Relaxed surfaces of CdGa4O7 (C2/c)

Miller indices refer to the conventional cell with roughly a = 13.0 Å, b = 9.1 Å, c = 5.6 Å, beta = 104.5°. A slab's termination, or an adsorbate's site, needn't be the most stable one. Unless it was free, the lattice is the bulk crystal's, which may come from another functional.

A (100) slab (4 Cd, 16 Ga and 28 O atoms), relaxed in r2SCAN with the first 20 atoms held:
48
Lattice="5.5886 0 0 0 9.0968 0 0 0 26.8917" pbc="T T F"
Ga 2.91 3.785 11.51
Ga 0.116 5.312 11.51
Ga 2.547 0.582 11.913
Ga 5.341 8.515 11.913
O 4.66 3.89 12.042
O 1.866 5.207 12.042
O 2.006 2.3 12.054
O 4.8 6.797 12.054
O 0.226 0.318 13.446
Cd 0.226 2.589 13.446
Cd 3.021 6.508 13.446
O 3.021 8.779 13.446
O 4.035 2.3 14.838
O 1.381 3.89 14.849
O 4.175 5.207 14.849
O 1.241 6.797 14.838
Ga 3.494 0.582 14.978
Ga 0.7 8.515 14.978
Ga 3.131 3.785 15.382
Ga 0.337 5.312 15.382
O 3.539 4.98 7.534
Cd 4.353 6.893 7.989
O 2.667 0.714 8.429
O 5.404 8.573 8.486
O 5.296 2.325 8.645
Ga 4.519 3.891 8.688
Ga 2.01 5.207 8.817
O 2.294 6.972 8.772
Ga 4.318 0.885 9.077
Ga 1.544 8.607 9.084
O 0.215 5.125 9.476
O 2.934 3.897 9.711
O 4.163 0.502 10.962
O 1.349 8.641 10.964
O 1.898 0.456 15.928
O 4.672 8.594 15.93
O 0.312 5.2 17.181
O 3.031 3.972 17.416
Ga 1.703 0.49 17.808
Ga 4.518 8.211 17.815
O 0.953 2.125 18.12
Ga 1.236 3.89 18.075
Ga 4.316 5.206 18.204
O 3.539 6.772 18.247
O 3.432 0.523 18.406
O 0.58 8.383 18.463
Cd 4.482 2.204 18.903
O 5.296 4.117 19.357

A (100) slab (4 Cd, 16 Ga and 28 O atoms), relaxed in r2SCAN with the first 20 atoms held:
48
Lattice="5.5886 0 0 0 9.0968 0 0 0 25.4997" pbc="T T F"
O 4.18 0.544 10.993
O 1.385 8.553 10.993
Ga 2.91 3.785 11.51
Ga 0.116 5.312 11.51
Ga 2.547 0.582 11.913
Ga 5.341 8.515 11.913
O 4.66 3.89 12.042
O 1.866 5.207 12.042
O 2.006 2.3 12.054
O 4.8 6.797 12.054
O 0.226 0.318 13.446
Cd 0.226 2.589 13.446
Cd 3.021 6.508 13.446
O 3.021 8.779 13.446
O 4.035 2.3 14.838
O 1.381 3.89 14.849
O 4.175 5.207 14.849
O 1.241 6.797 14.838
Ga 3.494 0.582 14.978
Ga 0.7 8.515 14.978
O 0.923 4.179 7.431
O 3.718 4.918 7.431
Cd 1.755 2.339 7.947
Cd 4.549 6.758 7.947
O 2.678 0.563 8.481
O 5.472 8.534 8.481
Ga 4.864 4.004 8.55
Ga 2.07 5.093 8.55
O 5.247 2.228 8.706
O 2.453 6.869 8.706
Ga 4.368 0.764 9.164
Ga 1.574 8.333 9.164
O 2.983 3.806 9.637
O 0.189 5.291 9.637
Ga 3.143 3.755 15.298
Ga 0.348 5.342 15.298
O 1.843 0.576 15.842
O 4.637 8.521 15.842
O 2.927 4.11 17.172
O 0.133 4.987 17.172
Ga 1.217 3.583 17.605
Ga 4.012 5.514 17.605
Ga 1.761 0.552 17.831
Ga 4.555 8.545 17.831
O 3.484 0.831 18.173
O 0.763 2.075 18.239
O 3.558 7.022 18.239
O 0.69 8.266 18.173

A (31-1) slab (6 Cd, 24 Ga and 42 O atoms), relaxed in r2SCAN:
72
Lattice="8.6917 0 0 -2.2109 10.4449 0 0 0 24.3528" pbc="T T F"
O 5.089 4.188 7.144
O 7.865 1.63 7.581
O 1.942 3.796 7.891
Ga 7.363 0.007 8.15
O 0.31 7.624 8.068
Ga 3.7 3.705 8.19
Cd 1.58 1.462 8.301
Ga 6.03 5.124 8.322
O -1.893 9.766 8.324
O 5.953 6.98 8.524
O 3.452 9.944 8.54
Ga 1.871 8.554 8.573
O 3.696 1.912 8.678
Cd 1.027 5.546 8.679
O 2.853 7.082 8.715
O 7.657 4.561 8.822
Ga -1.291 8.115 8.811
Ga 7.689 2.76 9.012
Ga 4.384 6.875 9.618
O 1.061 9.824 9.581
Ga 4.746 0.821 9.662
O 4.524 4.975 9.668
O 6.3 1.996 10.011
O 0.476 2.262 9.999
O -1.036 8.065 10.686
O 1.233 5.216 10.966
O 4.73 7.832 11.117
Ga 0.397 9.159 11.198
Ga 1.037 3.4 11.292
O 4.679 0.561 11.521
Ga 6.698 1.949 11.838
Cd 4.31 4.588 11.903
O 2.681 3.029 11.989
Ga 6.361 7.52 11.952
O 1.612 8.096 12.027
O 1.984 0.155 12.123
O -0.602 3.23 12.23
O 6.251 5.734 12.326
O 7.392 0.356 12.364
Ga 1.502 6.31 12.401
Ga 3.376 1.436 12.515
Cd 3.553 9.242 12.45
O 5.394 2.824 12.832
Ga -1.866 10.43 13.061
Ga 7.466 4.671 13.155
O 3.132 5.998 13.236
O 6.63 8.615 13.387
O 0.207 5.765 13.667
O 3.773 1.389 14.342
O 0.906 1.123 14.353
Ga 5.328 2.565 14.691
Ga 3.478 6.955 14.735
O 3.338 8.855 14.684
O 6.801 4.006 14.772
Ga 2.384 0.625 15.341
Ga 0.462 5.715 15.541
O 0.206 9.269 15.531
O 5.01 6.748 15.638
O 6.377 1.473 15.675
Cd 6.836 8.285 15.674
O 4.41 3.887 15.813
Ga 5.992 5.276 15.78
O 1.91 6.85 15.829
O 1.064 4.064 16.028
Ga 1.833 8.706 16.031
Cd -0.198 1.923 16.052
Ga 2.711 3.378 16.203
Ga 4.163 10.125 16.163
O -1.14 6.206 16.285
O 5.92 10.034 16.462
O 2.209 1.756 16.772
O 2.773 9.643 17.209

A (111) slab (6 Cd, 24 Ga and 42 O atoms), relaxed in r2SCAN:
72
Lattice="7.9031 0 0 -3.8157 9.8629 0 0 0 26.3382" pbc="T T F"
Cd 3.194 6.884 7.365
O 4.16 1.849 7.554
O 2.6 4.722 7.603
O 3.613 9.178 7.588
O -0.284 5.252 7.849
O -2.614 6.974 7.877
Ga 3.771 3.473 8.226
Ga -2.7 8.695 8.402
Ga 1.226 5.26 8.756
Ga -1.71 5.676 8.821
Ga 3.71 0.902 9.017
Ga 6.968 0.311 9.092
O 0.109 1.745 9.085
O -1.186 9.323 9.117
O 2.004 6.883 9.216
O 4.985 4.367 9.251
O 5.328 0.441 9.927
O 2.996 2.482 9.888
O 4.12 8.738 10.166
Ga 1.165 2.538 10.258
O 1.02 4.393 10.433
O -1.197 6.331 10.528
Ga 2.966 7.338 10.672
Cd -1.701 8.356 11.206
Cd 4.383 3.965 11.322
Ga -0.322 5.103 11.557
Ga 5.111 0.022 11.736
O 3.81 6.116 11.74
O 1.694 8.079 11.845
O 3.312 0.213 11.945
O 0.921 1.857 11.978
O -1.382 3.666 11.995
Ga 2.489 1.539 12.898
Ga -0.66 2.263 12.901
O 6.077 0.868 13.011
O 3.47 3.039 13.155
O 0.246 5.76 13.183
O -2.361 7.93 13.327
Ga 4.376 6.536 13.437
Ga 1.227 7.26 13.44
O 5.098 5.133 14.343
O 2.795 6.942 14.36
O 0.403 8.585 14.393
O 2.022 0.72 14.493
O -0.094 2.683 14.598
Ga -1.396 8.777 14.603
Ga 4.038 3.695 14.782
Cd -0.668 4.834 15.016
Cd 5.417 0.443 15.132
Ga 0.75 1.461 15.666
O 4.913 2.467 15.811
O 2.696 4.406 15.905
Ga 2.551 6.26 16.08
O 7.499 0.061 16.173
O -1.612 8.358 16.411
O 0.719 6.317 16.45
O 1.711 1.916 17.122
O -1.269 4.432 17.087
Ga -3.252 8.488 17.246
O 1.086 9.339 17.221
O 3.607 7.053 17.253
Ga 0.005 7.897 17.321
Ga 5.426 3.122 17.517
Ga 2.49 3.538 17.582
Ga 6.415 0.103 17.936
Ga -0.055 5.326 18.112
O 6.33 1.825 18.461
O 3.999 3.547 18.489
O 1.116 4.077 18.736
O -0.444 6.949 18.784
O 4.19 9.484 18.75
Cd 0.522 1.915 18.973

A (110) slab (4 Cd, 16 Ga and 28 O atoms), relaxed in r2SCAN:
48
Lattice="5.5886 0 0 1.6234 7.7346 0 0 0 28.5097" pbc="T T F"
O 2.521 6.802 7.121
Ga 4.073 7.268 7.759
O 5.734 2.9 7.891
O 5.327 6.066 8.073
Cd 4.195 4.118 8.523
Ga 1.461 6.417 8.558
O 2.496 1.054 8.739
Ga 0.791 1.841 9.136
O 2.41 5.088 9.423
O 5.289 0.318 9.531
Ga 3.708 1.073 10.185
O 3.919 2.869 10.447
O 1.161 2.494 10.845
Ga 1.943 4.171 10.955
O 5.879 4.971 11.521
O 3.129 0.127 11.601
Ga 4.726 3.569 11.956
O 3.069 4.375 12.426
Ga 5.716 6.58 12.486
Cd 1.39 1.154 12.676
O 1.86 6.999 12.896
O 5.213 2.458 13.291
Ga 2.915 5.724 13.71
O 4.673 6.194 13.958
O 2.539 1.54 14.552
Ga 4.297 2.01 14.799
O 1.999 5.277 15.219
O 5.352 0.735 15.614
Cd 5.822 6.581 15.833
Ga 1.496 1.154 16.024
O 4.143 3.36 16.084
Ga 2.486 4.166 16.553
O 4.083 7.608 16.909
O 1.333 2.764 16.988
Ga 5.269 3.564 17.555
O 6.051 5.241 17.665
O 3.293 4.866 18.063
Ga 3.504 6.662 18.324
O 1.923 7.417 18.978
O 4.802 2.647 19.086
Ga 6.421 5.893 19.373
O 4.716 6.68 19.771
Ga 5.751 1.318 19.952
Cd 3.017 3.616 19.986
O 1.885 1.668 20.436
O 1.478 4.835 20.618
Ga 3.139 0.466 20.751
O 4.691 0.933 21.389
